Relaxed structures: amorphous Si81Al10La9 oxide

A learned potential made each cell by melting and quenching, and set its density. DFT then relaxed only the atoms.

A cell of the glass (Al3La3O53Si22), relaxed in r2SCAN:
81
Lattice="10.6794 0 0 0 10.6794 0 0 0 10.6794" pbc="T T T"
O 8.603 5.578 0.013
Si 10.018 0.437 0.164
O 8.658 1.346 0.291
O 2.794 7.398 0.282
O 0.759 1.145 0.496
O 0.259 6.694 0.588
O 3.428 1.167 0.707
O 5.215 5.314 0.77
Al 7.094 0.916 1.051
Si 9.427 6.462 1.055
O 8.476 7.785 1.247
Si 1.724 6.696 1.328
La 5.611 7.625 1.295
O 9.889 9.956 1.293
Si 2.014 0.877 1.473
O 2.25 5.252 1.732
O 7.247 9.962 1.695
Si 8.648 9.215 2.008
O 6.47 2.076 2.137
La 3.804 3.753 2.186
O 2.064 10.16 2.196
O 9.429 5.792 2.523
O 1.906 2.07 2.624
O 1.582 7.654 2.625
O 4.092 8.516 2.709
O 7.181 4.491 2.866
Si 2.57 8.863 3.071
Si 6.604 3.041 3.419
Si 8.215 5.514 3.55
O 8.867 9.006 3.6
O 5.132 3.341 3.948
O 7.392 6.902 3.892
O 10.345 2.707 3.992
Si 1.219 2.279 4.121
O 7.722 2.45 4.467
O 2.24 9.173 4.625
Si 7.981 8.214 4.73
O 2.127 3.476 4.754
O 8.86 4.77 4.824
O 1.34 0.93 4.944
Si 9.099 3.158 4.95
O 6.807 9.215 5.254
Si 1.805 10.261 5.738
O 8.824 7.612 5.938
Si 2.621 3.668 6.328
O 9.439 2.911 6.504
O 3.289 5.146 6.469
O 3.765 2.551 6.589
Si 6.747 10.14 6.604
O 3.162 10.623 6.555
O 5.652 0.702 6.663
O 0.668 9.828 6.746
O 8.148 0.177 6.884
O 10.433 5.78 7.031
Si 4.128 1.077 7.118
O 1.373 3.486 7.315
Si 9.341 6.918 7.329
Al 10.441 4.112 7.424
O 4.946 7.079 7.407
Si 3.751 6.03 7.736
O 6.381 9.216 7.876
O 8.092 6.094 8.06
O 9.789 8.066 8.327
Al 0.149 9.432 8.346
La 8.209 1.677 8.431
O 2.529 6.887 8.377
Si 5.461 8.108 8.579
O 3.983 1.145 8.736
O 9.337 3.878 8.844
O 4.336 5.029 8.87
Si 8.221 5.015 9.245
O 4.118 8.813 9.237
O 9.974 0.082 9.255
O 6.802 4.191 9.43
O 1.49 9.149 9.419
Si 2.664 8.096 9.476
O 6.178 7.421 9.825
Si 5.304 4.538 10.044
Si 4.517 1.49 10.196
O 5.997 0.868 10.355
O 4.644 3.092 10.466

A cell of the glass (Al2La2O52Si23), relaxed in r2SCAN:
79
Lattice="10.5888 0 0 0 10.5888 0 0 0 10.5888" pbc="T T T"
O 0.339 1.89 0.256
La 5.719 2.571 0.476
O 9.26 9.572 0.92
O 0.775 8.054 1.041
Si 6.741 6.97 1.266
Si 2.257 8.762 1.346
O 4.122 1.403 1.378
O 6.891 5.373 1.448
O 0.239 4.073 1.71
O 5.256 7.371 1.744
Si 0.382 2.495 1.787
O 2.196 10.198 2.035
O 7.491 2.731 2.086
O 7.757 7.903 2.17
Si 2.972 0.999 2.421
O 1.795 2.093 2.448
O 2.878 7.753 2.444
Si 8.584 9.303 2.368
O 9.831 1.747 2.712
La 10.549 5.998 2.723
O 7.797 0.071 2.784
Al 7.418 4.424 2.823
Si 8.259 1.632 3.043
Si 4.29 7.161 3.013
O 3.978 5.61 3.329
O 8.811 5.125 3.476
O 9.711 8.945 3.499
O 3.648 0.818 3.901
O 6.192 4.056 3.997
O 4.951 7.854 4.321
O 3.295 3.252 4.416
O 1.627 5.29 4.391
Si 3.195 4.837 4.527
O 7.823 2.05 4.565
Si 3.831 1.891 5.098
Si 10.06 8.74 5.094
Si 6.641 3.046 5.151
O 10.228 7.131 5.272
O 0.888 9.462 5.48
O 5.366 2.118 5.608
Al 0.972 6.114 5.824
Si 4.931 8.505 5.82
O 3.616 9.447 5.86
O 3.854 5.164 5.969
O 2.226 7.273 6.034
O 8.885 9.431 5.961
O 6.256 9.39 6.114
Si 2.172 8.839 6.277
O 2.92 1.44 6.375
O 7.244 3.946 6.386
O 0.956 4.881 7.011
O 4.814 7.39 7.007
Si 7.626 9.621 6.962
Si 4.208 5.921 7.35
O 7.67 0.531 7.637
Si 2.453 1.734 7.883
Si 6.917 4.517 7.86
O 2.041 9.011 7.87
O 5.438 5.122 8.049
O 0.853 1.743 8.133
O 7.725 8.42 8.053
O 2.942 3.245 8.231
Si 1.879 4.531 8.266
O 7.937 5.712 8.403
O 2.964 5.771 8.425
O 6.833 3.104 8.724
Si 7.724 1.66 8.835
O 2.935 0.59 8.962
O 9.17 2.356 8.98
Si 8.03 7.22 9.084
Si 2.15 9.772 9.259
Si 0.129 2.53 9.377
O 0.791 4.042 9.398
O 9.518 7.566 9.745
O 0.569 9.807 9.726
O 7.043 1.07 10.151
O 6.956 7.315 10.29
O 2.916 8.948 10.45
Si 10.282 8.752 10.577

A cell of the glass (Al3La3O53Si22), relaxed in r2SCAN:
81
Lattice="10.6794 0 0 0 10.6794 0 0 0 10.6794" pbc="T T T"
O 0.118 1.839 0.146
Si 5.157 4.343 0.208
O 1.262 4.197 0.254
O 6.79 4.464 0.336
Si 4.895 9.839 0.608
Si 7.725 5.774 0.736
Si 10.081 8.816 0.825
O 0.962 8.274 1.068
O 9.724 10.364 1.109
Si 10.043 1.234 1.437
O 3.523 9.603 1.385
O 4.383 3.902 1.526
La 0.411 5.809 1.494
O 6.185 9.831 1.569
O 8.749 2.191 1.769
O 8.871 4.817 1.806
O 9.323 7.864 1.915
O 6.981 6.352 2.225
Al 2.352 8.693 2.188
Si 8.425 3.502 2.666
O 0.289 1.187 2.773
Al 4.306 2.761 2.777
O 5.312 1.461 2.853
O 2.964 7.232 3.014
Al 6.25 0.069 3.06
O 6.915 3.882 3.213
O 1.599 9.582 3.436
Si 6.433 5.438 3.482
O 7.851 0.522 3.745
O 4.819 5.433 3.728
O 2.907 2.819 3.771
Si 0.73 0.11 3.919
O 9.373 3.461 3.998
O 10.435 6.099 3.971
La 8.6 7.788 3.997
Si 3.553 6.353 4.225
O 5.836 9.613 4.38
O 10.056 10.065 4.565
O 2.269 5.415 4.673
O 7.147 6.083 4.799
Si 8.722 0.227 5.044
O 1.466 0.981 5.063
Si 2.719 2 5.139
Si 0.746 5.683 5.139
O 4.106 1.298 5.522
Si 9.443 3.164 5.575
O 4.133 7.006 5.631
O 9.357 1.552 5.778
O 0.298 4.143 5.949
O 7.921 9.679 5.877
Si 6.224 9.929 5.901
O 0.704 6.827 6.288
O 6.32 0.753 6.493
O 2.446 2.911 6.465
O 8.543 3.883 6.615
Si 5.097 1.82 6.72
O 5.574 3.338 6.665
O 5.218 9.053 6.856
La 6.869 5.186 7.116
Si 4.296 7.738 7.082
Si 1.415 3.785 7.273
O 2.08 5.195 7.684
Si 1.508 6.729 7.715
O 2.78 7.764 7.725
O 8.559 6.73 7.987
O 4.315 1.388 8.074
O 5.224 6.904 8.189
O 0.721 3.089 8.534
O 0.444 6.848 8.909
Si 9.483 7.045 9.229
Si 4.162 1.777 9.619
O 4.936 3.211 9.755
Si 5.439 7.114 9.867
O 2.61 2.03 10.032
O 9.558 8.497 9.997
Si 1.199 2.82 10.118
O 4.955 8.602 10.174
O 4.599 5.828 10.438
O 6.949 6.899 10.386
O 4.792 0.587 10.492
O 9.194 5.996 10.512

A cell of the glass (Al3La3O53Si22), relaxed in r2SCAN:
81
Lattice="10.6794 0 0 0 10.6794 0 0 0 10.6794" pbc="T T T"
La 2.86 4.619 0.376
Si 8.506 7.704 0.389
O 9.118 0.642 0.521
Si 5.673 6.568 0.528
O 2.319 0.493 0.731
O 7.269 6.682 0.787
O 2.726 8.601 0.936
Si 5.419 0.581 1.45
O 8.848 8.796 1.549
O 6.829 10.492 1.514
O 1.453 3.479 1.577
Si 8.432 10.367 1.647
Si 2.782 10.019 1.766
O 4.785 6.793 1.878
O 5.58 2.022 2.212
O 4.313 10.351 2.229
O 4.552 4.391 2.674
O 9.821 3.805 2.85
O 7.16 4.082 2.818
Si 0.658 3.197 2.939
O 8.859 0.205 3.122
Si 5.735 3.342 3.091
O 1.909 9.841 3.113
Si 4.332 5.961 3.202
O 0.362 1.657 3.342
O 2.698 6.02 3.345
O 8.909 6.138 3.38
Si 8.56 4.559 3.494
O 0.007 8.147 3.691
Si 9.909 0.849 4.148
O 1.559 3.773 4.174
Si 1.049 9.223 4.328
Si 9.952 6.891 4.386
Si 1.922 5.289 4.639
O 5.078 6.308 4.557
O 5.492 2.989 4.662
O 0.462 5.922 4.881
O 0.059 10.404 4.985
O 8.379 4.192 5.073
O 9.086 1.672 5.29
O 1.821 8.758 5.648
O 9.08 7.288 5.667
O 2.885 5.38 5.911
Si 8.501 2.947 6.079
Al 4.496 6.025 6.2
Si 5.483 3.157 6.259
O 7.005 2.67 6.759
O 4.179 2.408 6.923
O 5.442 4.652 6.861
O 9.482 3.416 7.281
Si 9.019 7.34 7.275
O 4.761 7.186 7.45
O 1.451 2.827 7.47
O 8.566 8.923 7.481
La 0.954 9.683 7.533
Si 2.907 2.266 7.941
O 10.535 7.214 7.886
O 8.057 6.277 7.982
Si 0.065 3.192 8.308
O 5.982 9.387 8.299
O 2.735 0.698 8.386
Si 4.857 8.236 8.638
Si 7.579 9.541 8.628
O 8.071 0.395 8.804
La 7.016 4.545 8.942
O 3.312 8.742 8.961
O 10.33 1.826 9.131
O 0.314 4.538 9.162
Al 0.176 6.312 9.382
O 3.233 2.812 9.481
O 0.898 9.07 9.655
Si 8.845 1.444 9.809
O 8.019 2.806 9.914
O 7.898 8.67 9.926
O 1.861 6.655 10.018
Al 3.294 1.035 10.095
O 5.258 7.652 10.098
Si 2.2 8.281 10.124
O 4.932 0.834 10.616
O 5.295 5.121 10.564
O 9.708 6.764 10.605

A cell of the glass (Al2La2O52Si23), relaxed in r2SCAN:
79
Lattice="10.5888 0 0 0 10.5888 0 0 0 10.5888" pbc="T T T"
O 9.877 10.198 0.007
Si 4.135 4.214 0.148
O 0.848 6.246 0.119
O 6.881 7.099 0.483
Si 0.398 0.646 0.576
O 10.541 2.209 0.597
O 7.327 2.694 0.726
O 9.494 4.811 0.925
Si 4.571 9.124 1.146
O 2.975 9.176 1.35
Si 10.252 3.472 1.583
O 4.511 4.194 1.728
O 5.362 10.446 1.659
O 0.786 0.041 2.048
Si 6.757 7.612 2
O 1.059 3.886 2.247
O 5.125 7.938 2.213
O 7.49 9.042 2.222
Si 7.691 2.565 2.264
Si 2.088 9.851 2.552
O 9.242 2.875 2.663
O 7.419 1.086 2.836
Si 6.592 10.324 2.765
O 7.31 6.471 2.942
O 6.957 3.72 3.122
O 3.146 0.126 3.397
Si 4.374 4.167 3.396
O 1.757 8.628 3.602
Si 1.519 3.862 3.818
O 2.892 4.753 3.797
Si 7.02 5.147 3.834
O 4.492 2.664 3.952
O 5.408 5.251 4.16
O 6.028 9.913 4.209
O 10.445 6.974 4.298
O 1.797 2.406 4.407
Al 3.281 1.534 4.469
O 0.289 4.49 4.654
La 4.248 8.833 4.683
O 8.297 5.262 4.846
Si 0.971 7.984 4.901
Si 9.86 5.656 5.058
O 0.141 9.116 5.691
O 2.22 7.454 5.822
O 3.55 0.477 5.886
O 10.088 6.031 6.629
O 10.446 0.858 6.777
O 4.075 8.93 7.142
Si 0.229 9.908 7.089
O 10.177 3.536 7.209
Si 3.293 10.375 7.326
Al 3.16 7.373 7.378
O 6.603 4.552 7.548
O 4.201 5.968 7.476
O 1.763 9.926 7.591
Si 10.479 5.002 7.793
Si 10.5 2.068 7.859
Si 5.549 5.517 8.241
O 9.91 9.154 8.208
O 1.444 2.242 8.426
O 1.379 5.155 8.39
O 3.689 0.796 8.538
O 6.256 6.973 8.599
O 9.31 1.81 8.874
O 2.356 7.487 8.894
O 9.46 5.286 9.063
La 7.639 3.281 9.186
Si 2.608 1.677 9.407
O 7.593 9.141 9.496
Si 1.993 6.111 9.592
O 5.361 4.614 9.706
Si 9.217 9.039 9.673
Si 6.452 8.012 9.788
O 3.44 2.815 10.218
O 5.053 8.744 10.239
O 1.825 0.649 10.388
O 9.369 7.564 10.384
O 3.148 5.439 10.455
Si 9.879 6.031 10.483

A cell of the glass (Al3La3O53Si22), relaxed in r2SCAN:
81
Lattice="10.6794 0 0 0 10.6794 0 0 0 10.6794" pbc="T T T"
Si 2.956 0.934 0.115
O 4.239 1.922 0.116
Si 3.82 8.647 0.123
O 7.418 8.689 0.059
O 6.663 3.133 0.156
O 6.286 0.372 0.292
Si 6.468 4.778 0.303
O 7.719 5.874 0.267
O 10.131 1.79 0.441
O 1.035 5.705 0.449
O 2.692 7.574 0.499
O 3.293 10.105 0.534
Si 6.41 9.568 0.944
O 9.567 7.705 0.966
O 5.143 8.551 1.019
O 1.912 1.397 1.266
Si 1.812 6.616 1.519
Si 0.308 1.142 1.635
O 5.823 4.867 1.778
O 10.633 10.287 2.016
Al 10.255 8.593 2.304
O 2.856 5.854 2.524
O 6.792 9.771 2.506
O 0.936 7.493 2.581
O 0.368 2.001 3.105
Si 5.485 4.398 3.296
O 4.281 3.32 3.427
O 6.408 1.333 3.864
O 10.225 4.456 3.884
Si 3.511 6.278 3.947
O 9.4 8.266 3.894
Si 6.39 10.406 3.929
O 5.034 5.78 4.028
O 6.772 3.861 4.14
O 3.508 7.884 4.133
Si 10.226 2.912 4.215
La 2.77 2.12 4.384
O 8.801 2.234 4.469
O 4.872 10.082 4.457
Si 7.228 2.43 4.74
O 2.29 10.178 4.736
La 0.127 6.321 5.018
Si 3.625 9.205 5.013
O 7.51 9.915 4.964
O 2.633 5.606 5.14
Si 8.921 9.172 5.167
O 10.143 10.258 5.346
O 0.508 2.717 5.569
Si 0.975 9.823 5.766
O 1.019 8.257 6.004
O 6.93 2.143 6.3
O 8.654 8.275 6.506
O 2.762 3.075 6.564
O 3.776 8.92 6.613
Al 3.06 5.108 6.826
O 1.42 0.15 6.961
Si 1.173 3.179 7.044
O 9.604 5.999 7.111
O 4.758 5.006 7.182
O 1.272 4.813 7.282
Si 8.455 7.027 7.553
O 6.903 6.569 7.671
O 2.823 6.685 7.832
Si 7.175 2.432 7.893
O 7.132 4.05 8.01
Si 3.219 8.234 7.985
Si 6.03 5.232 8.108
O 0.472 2.557 8.319
O 8.51 1.873 8.534
O 1.822 8.902 8.607
Si 1.328 10.489 8.55
O 5.916 1.786 8.728
La 0.663 6.399 9.04
O 8.951 7.371 9.118
O 10.554 10.625 9.141
O 4.24 8.505 9.224
O 2.392 0.796 9.285
Al 10.008 1.613 9.349
O 5.577 5.272 9.702
Si 5.809 1.811 10.347
Si 8.354 7.375 10.678
